Crystal record: Cs3Rb2AuSbP (R3m)

This crystal was modelled from Cs3Rb2AuBi2 (R-3m; itself a constructed crystal) by replacing 50% of the Bi by Sb in an ordered pattern, then replacing Bi by P.

HSE06: hybrid DFT (VASP), gave the structure
r2SCAN: meta-GGA DFT (VASP), relaxed for itself
PET-OMAD-S: machine-learned potential, relaxed for itself

Computing times, on virtual CPUs of a shared Intel Xeon server
Method | k-points | One run
HSE06 (VASP) | 3×3×3 | 6.3 min on 8 CPUs
r2SCAN (VASP) | 5×5×5 | 2.6 min on 2 CPUs
MS0 (VASP) | 5×5×5 | 3.4 min on 2 CPUs
mBJ (VASP) | 5×5×5 | 7.6 min on 1 CPU
DD-RSH-CAM (VASP) | 3×3×3 | 4.1 min on 8 CPUs
PET-OMAD-S | n/a | under 1 s on 1 CPU
One run is the wall time to compute the 8-atom cell from scratch, at fixed geometry with those k-points, plus any analysis of its bands, orbitals and charges, which differs between methods. One run of DD-RSH-CAM (VASP) leaves out the run for its permittivity. Semilocal runs correct the energies, forces and stresses of HSE06 (VASP) for a coarse k-mesh, and a single run's time leaves them out.

Spin-orbit coupling is left out of the properties listed below, though the crystal holds Sb. The formation energy's elemental references include orthorhombic P. The HSE06 k-mesh is coarse, which can put its gap about 0.05 eV off.

The crystal is trigonal (R3m). Its primitive cell in extended XYZ format, in Å:
8
Lattice="3.1244 5.4116 0 -3.1244 5.4116 0 0 -3.6077 9.56" pbc="T T T"
Rb 0 0 8.026
Rb 0 7.215 1.254
Cs 0 7.215 9.493
Cs 0 0 3.891
Cs 0 7.215 5.566
Au 0 3.608 5.054
Sb 0 3.608 2.325
P 0 3.608 7.412

At 0 K, PET-OMAD-S finds no imaginary vibration in a supercell of 32 atoms.

Property | Method and value
Band gap (eV) | HSE06 gives 1.53, r2SCAN gives 1.41
Formation energy (eV/atom) | HSE06 gives −0.420, r2SCAN gives −0.537, PET-OMAD-S gives −0.406
Volume per atom (Å³) | HSE06 gives 40.41, r2SCAN gives 39.93, PET-OMAD-S gives 37.82
Bulk modulus (GPa) | PET-OMAD-S gives 17
Harmonic-mean electron mass (m_e) | HSE06 gives 0.223, r2SCAN gives 0.241
Harmonic-mean hole mass (m_e) | HSE06 gives 1.02, r2SCAN gives 1.04

In HSE06 the gap is indirect. mBJ in the program VASP disagrees on the harmonic-mean electron mass, giving 0.616 m_e. PBEsol+D3 in the program GPAW disagrees on the band gap, giving 0.81 eV.